Relaxed crystal structures

Na2HgSnTe4 (I-4), relaxed in r2SCAN+rVV10:
{"group": "I-4", "cell": {"a": 7.285, "c": 11.234}, "sites": [["Na", "2a", 0, 0, 0], ["Na", "2c", 0, 0.5, 0.25], ["Hg", "2d", 0, 0.5, 0.75], ["Sn", "2b", 0, 0, 0.5], ["Te", "8g", 0.284, 0.2601, 0.1275]]}
